Relaxed surfaces of Sc5AsS4 (C2/m)

Miller indices refer to the conventional cell with roughly a = 12.3 Å, b = 3.7 Å, c = 9.1 Å, beta = 119.5°. A slab's termination, or an adsorbate's site, needn't be the most stable one. Unless it was free, the lattice is the bulk crystal's, which may come from another functional.

A (31-2) slab (3 As, 12 S and 15 Sc atoms), relaxed in RPBE:
30
Lattice="8.4214 0 0 -0.0158 8.4243 0 0 0 20.2694" pbc="T T F"
As 5.895 7.574 7.137
S 2.506 0.861 7.347
S 4.183 4.177 7.346
S 7.591 2.54 7.363
S 0.836 5.874 7.378
Sc 3.36 6.733 7.581
Sc 5.058 1.668 7.652
Sc 1.67 3.367 7.707
Sc 6.718 5.049 7.665
Sc -0.012 8.423 7.668
S 0.012 0.004 10.136
Sc 2.514 0.877 10.135
S 5.06 1.67 10.111
Sc 7.573 2.52 10.135
Sc 4.211 4.162 10.134
S 6.713 5.035 10.133
As 3.355 6.732 10.135
Sc 5.921 7.59 10.098
S 1.666 3.369 10.158
Sc 0.789 5.873 10.172
Sc 5.055 1.672 12.562
Sc 1.667 3.371 12.617
Sc 6.722 5.041 12.601
Sc -0.008 8.415 12.604
Sc 3.349 6.731 12.688
S 2.542 0.862 12.923
S 7.556 2.499 12.906
S 4.219 4.178 12.922
S 5.874 7.59 12.892
As 0.814 5.89 13.133

A (31-2) slab with N added as an adsorbate (3 As, 1 N, 12 S and 15 Sc atoms), relaxed in RPBE with the first 20 atoms held:
31
Lattice="8.4214 0 0 -0.0158 8.4243 0 0 0 20.2694" pbc="T T F"
As 5.895 7.574 5.887
S 2.506 0.861 6.097
S 7.591 2.54 6.113
S 4.183 4.177 6.096
S 0.836 5.874 6.128
Sc 3.36 6.733 6.331
Sc 5.058 1.668 6.402
Sc 6.718 5.049 6.415
Sc -0.012 8.423 6.418
Sc 1.67 3.367 6.457
Sc 5.921 7.59 8.848
S 0.012 0.004 8.886
Sc 2.514 0.877 8.885
S 5.06 1.67 8.861
Sc 7.573 2.52 8.885
S 1.666 3.369 8.908
Sc 4.211 4.162 8.884
S 6.713 5.035 8.883
Sc 0.789 5.873 8.922
As 3.355 6.732 8.885
Sc 8.416 0.149 11.34
Sc 5.1 1.602 11.298
Sc 6.657 5.012 11.326
Sc 1.755 3.599 11.54
S 4.356 4.045 11.544
S 2.535 0.895 11.636
Sc 3.247 6.594 11.573
S 5.841 7.568 11.619
S 7.582 2.558 11.663
As 0.572 6.063 11.883
N 2.12 5.27 12.65

A (31-2) slab with N added as an adsorbate (3 As, 1 N, 12 S and 15 Sc atoms), relaxed in RPBE with the first 20 atoms held:
31
Lattice="8.4214 0 0 -0.0158 8.4243 0 0 0 20.2694" pbc="T T F"
As 5.895 7.574 5.887
S 2.506 0.861 6.097
S 7.591 2.54 6.113
S 4.183 4.177 6.096
S 0.836 5.874 6.128
Sc 3.36 6.733 6.331
Sc 5.058 1.668 6.402
Sc 6.718 5.049 6.415
Sc -0.012 8.423 6.418
Sc 1.67 3.367 6.457
Sc 5.921 7.59 8.848
S 0.012 0.004 8.886
Sc 2.514 0.877 8.885
S 5.06 1.67 8.861
Sc 7.573 2.52 8.885
S 1.666 3.369 8.908
Sc 4.211 4.162 8.884
S 6.713 5.035 8.883
Sc 0.789 5.873 8.922
As 3.355 6.732 8.885
Sc 6.713 5.028 11.347
Sc 1.728 3.371 11.384
S 5.801 7.498 11.442
S 7.611 2.543 11.46
Sc 3.263 6.763 11.461
S 4.233 4.201 11.68
S 2.567 0.882 11.788
As 0.764 5.898 11.887
Sc 5.343 1.496 12.443
Sc 7.998 0.126 12.55
N 6.624 0.826 13.653

A (101) slab (3 As, 12 S and 15 Sc atoms), relaxed in RPBE:
30
Lattice="3.7655 0 0 0 18.8145 0 0 0 20.2853" pbc="T T F"
As 1.883 1.884 7.155
S 1.883 16.853 7.298
S 1.883 5.716 7.368
S 1.883 9.396 7.437
S 1.883 13.093 7.359
Sc 0 3.774 7.6
Sc 0 14.985 7.607
Sc 0 18.797 7.574
Sc 0 7.542 7.762
Sc 0 11.251 7.769
S 0 0.016 10.052
Sc 1.883 1.879 10.058
S 0 3.756 10.071
Sc 1.883 5.625 10.143
As 0 15.032 10.143
Sc 1.883 16.969 10.108
S 0 7.493 10.214
Sc 1.883 9.37 10.228
S 0 11.234 10.233
Sc 1.883 13.095 10.177
Sc 0 -0.001 12.517
Sc 0 3.708 12.523
Sc 0 7.476 12.685
Sc 0 11.268 12.712
Sc 0 15.079 12.679
S 1.883 1.854 12.848
S 1.883 5.534 12.918
S 1.883 16.972 12.926
S 1.883 13.211 12.987
As 1.883 9.366 13.131

A (101) slab with N added as an adsorbate (6 As, 1 N, 24 S and 30 Sc atoms), relaxed in RPBE with the first 40 atoms held:
61
Lattice="7.531 0 0 0 18.8145 0 0 0 20.2853" pbc="T T F"
As 1.883 1.884 5.905
As 5.648 1.884 5.905
S 1.883 16.853 6.048
S 5.648 16.853 6.048
S 1.883 5.716 6.118
S 5.648 5.716 6.118
S 1.883 13.093 6.109
S 5.648 13.093 6.109
S 1.883 9.396 6.187
S 5.648 9.396 6.187
Sc 0 18.797 6.324
Sc 3.765 18.797 6.324
Sc 0 3.774 6.35
Sc 3.765 3.774 6.35
Sc 0 14.985 6.357
Sc 3.765 14.985 6.357
Sc 0 7.542 6.512
Sc 3.765 7.542 6.512
Sc 0 11.251 6.519
Sc 3.765 11.251 6.519
S 0 0.016 8.802
S 3.765 0.016 8.802
Sc 1.883 1.879 8.808
Sc 5.648 1.879 8.808
S 0 3.756 8.821
S 3.765 3.756 8.821
Sc 1.883 5.625 8.893
Sc 5.648 5.625 8.893
Sc 1.883 13.095 8.927
Sc 5.648 13.095 8.927
As 0 15.032 8.893
As 3.765 15.032 8.893
Sc 1.883 16.969 8.858
Sc 5.648 16.969 8.858
S 0 7.493 8.964
S 3.765 7.493 8.964
Sc 1.883 9.37 8.978
Sc 5.648 9.37 8.978
S 0 11.234 8.983
S 3.765 11.234 8.983
Sc 3.767 0.02 11.263
Sc 7.529 0.019 11.263
Sc 0.019 3.675 11.271
Sc 3.747 3.675 11.271
Sc 3.883 7.366 11.424
Sc 7.414 7.366 11.424
Sc 3.789 15.142 11.422
Sc 7.508 15.142 11.422
S 1.883 1.843 11.603
S 5.648 1.851 11.602
S 1.883 5.496 11.643
Sc 0.196 11.219 11.634
Sc 3.57 11.219 11.634
S 1.883 13.429 11.63
S 5.648 5.452 11.69
S 5.648 13.224 11.709
S 1.883 17.012 11.661
S 5.648 17.01 11.687
As 1.883 9.036 11.874
As 5.648 9.366 11.884
N 1.883 10.764 12.667

A (101) slab (6 As, 24 S and 30 Sc atoms), relaxed in RPBE with the first 40 atoms held:
60
Lattice="7.531 0 0 0 18.8145 0 0 0 20.2853" pbc="T T F"
As 1.883 1.884 5.905
As 5.648 1.884 5.905
S 1.883 16.853 6.048
S 5.648 16.853 6.048
S 1.883 5.716 6.118
S 5.648 5.716 6.118
S 1.883 13.093 6.109
S 5.648 13.093 6.109
S 1.883 9.396 6.187
S 5.648 9.396 6.187
Sc 0 18.797 6.324
Sc 3.765 18.797 6.324
Sc 0 3.774 6.35
Sc 3.765 3.774 6.35
Sc 0 14.985 6.357
Sc 3.765 14.985 6.357
Sc 0 7.542 6.512
Sc 3.765 7.542 6.512
Sc 0 11.251 6.519
Sc 3.765 11.251 6.519
S 0 0.016 8.802
S 3.765 0.016 8.802
Sc 1.883 1.879 8.808
Sc 5.648 1.879 8.808
S 0 3.756 8.821
S 3.765 3.756 8.821
Sc 1.883 5.625 8.893
Sc 5.648 5.625 8.893
Sc 1.883 13.095 8.927
Sc 5.648 13.095 8.927
As 0 15.032 8.893
As 3.765 15.032 8.893
Sc 1.883 16.969 8.858
Sc 5.648 16.969 8.858
S 0 7.493 8.964
S 3.765 7.493 8.964
Sc 1.883 9.37 8.978
Sc 5.648 9.37 8.978
S 0 11.234 8.983
S 3.765 11.234 8.983
Sc 0 0 11.267
Sc 0 3.706 11.274
Sc 3.765 3.709 11.275
Sc 3.765 18.809 11.268
Sc 0 7.478 11.436
Sc 3.765 7.473 11.436
Sc 0 15.077 11.43
Sc 3.765 15.079 11.431
Sc 0 11.268 11.463
Sc 3.765 11.268 11.462
S 1.884 1.854 11.603
S 5.647 1.854 11.603
S 1.881 5.532 11.671
S 5.65 5.532 11.671
S 1.883 13.211 11.739
S 5.648 13.211 11.739
S 1.881 16.971 11.68
S 5.65 16.971 11.68
As 1.883 9.365 11.882
As 5.647 9.365 11.882
